Relaxed structures from a DFT study of gaseous W(CF3)Cl5; name: pentachloro(trifluoromethyl)tungsten

They can include metastable forms and fragments. An ion may have rearranged or come apart. Learned potentials proposed many of the starting structures.

The neutral form of W(CF3)Cl5 (1 C, 5 Cl, 3 F and 1 W atoms, singlet), relaxed in ωB97X-D3(BJ):
10
pbc="F F F"
W -0.264 -0.001 -0.835
F 0.074 -1.014 2.069
C 0.391 0.025 1.302
F -0.385 1.085 1.694
F 1.658 0.33 1.571
Cl 1.274 -1.737 -0.651
Cl -1.951 -1.16 0.077
Cl -0.286 -0.753 -2.968
Cl -1.798 1.612 -1.318
Cl 1.288 1.613 -0.942

The cation of W(CF3)Cl5 (1 C, 5 Cl, 3 F and 1 W atoms, charge +1, doublet), relaxed in ωB97X-D3(BJ):
10
pbc="F F F"
W -0.237 -0.19 -1.203
F -0.273 -0.715 2.261
C 0.318 0.259 1.631
F -0.181 1.429 1.902
F 1.615 0.22 1.731
Cl 1.343 -1.695 -0.731
Cl -1.709 -1.601 -0.302
Cl -0.543 -0.512 -3.321
Cl -1.694 1.44 -0.769
Cl 1.362 1.366 -1.2

The anion of W(CF3)Cl5 (1 C, 5 Cl, 3 F and 1 W atoms, charge -1, doublet), relaxed in ωB97X-D3(BJ):
10
pbc="F F F"
W -0.057 0.371 -0.81
F -1.156 -0.935 1.79
C 0.047 -0.575 1.25
F 0.79 -1.721 1.289
F 0.614 0.234 2.193
Cl -2.326 0.24 -0.638
Cl -0.05 -1.759 -1.756
Cl -0.171 2.49 0.156
Cl 2.211 0.319 -0.52
Cl 0.098 1.335 -2.953

The neutral form of W(CF3)Cl4 (1 C, 4 Cl, 3 F and 1 W atoms, doublet), relaxed in ωB97X-D3(BJ):
9
pbc="F F F"
W -0.171 -0.186 -0.92
F 0.206 -0.699 1.923
C 0.24 0.413 1.157
F 1.442 0.993 1.321
F -0.649 1.287 1.658
Cl -0.138 1.472 -2.35
Cl -2.309 -0.203 -0.162
Cl 1.995 -0.854 -0.82
Cl -0.615 -2.221 -1.807

The cation of W(CF3)Cl4 (1 C, 4 Cl, 3 F and 1 W atoms, charge +1, singlet), relaxed in ωB97X-D3(BJ):
9
pbc="F F F"
W -0.584 0.614 0.415
F 1.589 -0.335 -1.56
C 0.716 -0.798 -0.696
F 1.34 -1.054 0.504
F 0.212 -1.91 -1.178
Cl -2.194 1.855 -0.362
Cl -0.273 0.842 2.562
Cl 1.015 1.998 -0.22
Cl -1.822 -1.21 0.535

The anion of W(CF3)Cl4 (1 C, 4 Cl, 3 F and 1 W atoms, charge -1, triplet), relaxed in ωB97X-D3(BJ):
9
pbc="F F F"
W -0.193 -0.615 -0.693
F 0.39 0.256 2.174
C 0.258 0.823 0.928
F 1.426 1.527 0.756
F -0.696 1.797 1.103
Cl -0.166 1.169 -2.106
Cl -2.096 -1.12 0.452
Cl 1.762 -1.651 -0.153
Cl -0.685 -2.186 -2.461
